Crystal record: Zr4N3 (R-3m)

Zr4N3 was derived from Ti4N3 (R-3m; itself a constructed crystal) by replacing Ti by Zr.

Method
The geometry is from r2SCAN (our DFT code, 500 eV cutoff) under symmetry constraints. Values from the hybrid HSE06 (our DFT code), PBEsol (our DFT code) and the machine-learned potential PET-MAD-S 1.6 follow a separate relaxation.

Computing times, on virtual CPUs of a shared Intel Xeon server
Method | k-points | One run
r2SCAN (our DFT code) | 14×14×14 | 3.4 min on 1 CPU
r2SCAN (VASP) | 14×14×14 | not given
PBEsol (our DFT code) | 14×14×14 | 2.8 min on 1 CPU
r2SCAN+SOC (our DFT code) | 14×14×14 | 3.3 min on 2 CPUs
HSE06 (our DFT code) | 11×11×11 | 67 s on 12 CPUs
PET-MAD-S 1.6 | n/a | under 1 s on 1 CPU
One run is the wall time to compute the 7-atom cell from scratch, at fixed geometry with those k-points, plus any analysis of its bands, orbitals and charges, which differs between methods.

HSE06 tends to make a metal's bands too wide and its moments too large, so a GGA is often nearer to measurement. The density of states is a broadened average over interpolated bands, and can be 20% or more from the value at the Fermi level itself.

Structure
The crystal is trigonal (R-3m). Its primitive cell in POSCAR format:
Zr4N3
1.0
-3.2629 0 0
1.6314 -2.8258 0
1.6314 0.9419 10.5317
N Zr
3 4
Direct
0 0 0
0.8327 0.4163 0.249
0.1673 0.5837 0.751
0.2485 0.1242 0.3727
0.7515 0.8758 0.6273
0.581 0.2905 0.8715
0.419 0.7095 0.1285

Stability
At 0 K, PBEsol finds it unstable against strain.

Properties
Property | Method and value
Formation energy (eV/atom) | r2SCAN gives −1.707, HSE06 gives −1.638, PBEsol gives −1.687, PET-MAD-S 1.6 gives −1.686
Volume per atom (Å³) | r2SCAN gives 13.87, HSE06 gives 13.68, PBEsol gives 13.53, PET-MAD-S 1.6 gives 14.18
Density of states at E_F (states/eV per atom) | r2SCAN gives 0.53, HSE06 gives 0.38, PBEsol gives 0.58
Highest phonon at Γ (cm⁻¹) | PBEsol gives 524, PET-MAD-S 1.6 gives 473

It has no band gap in r2SCAN, and the states at the Fermi level are mainly Zr d. It has none in HSE06 either.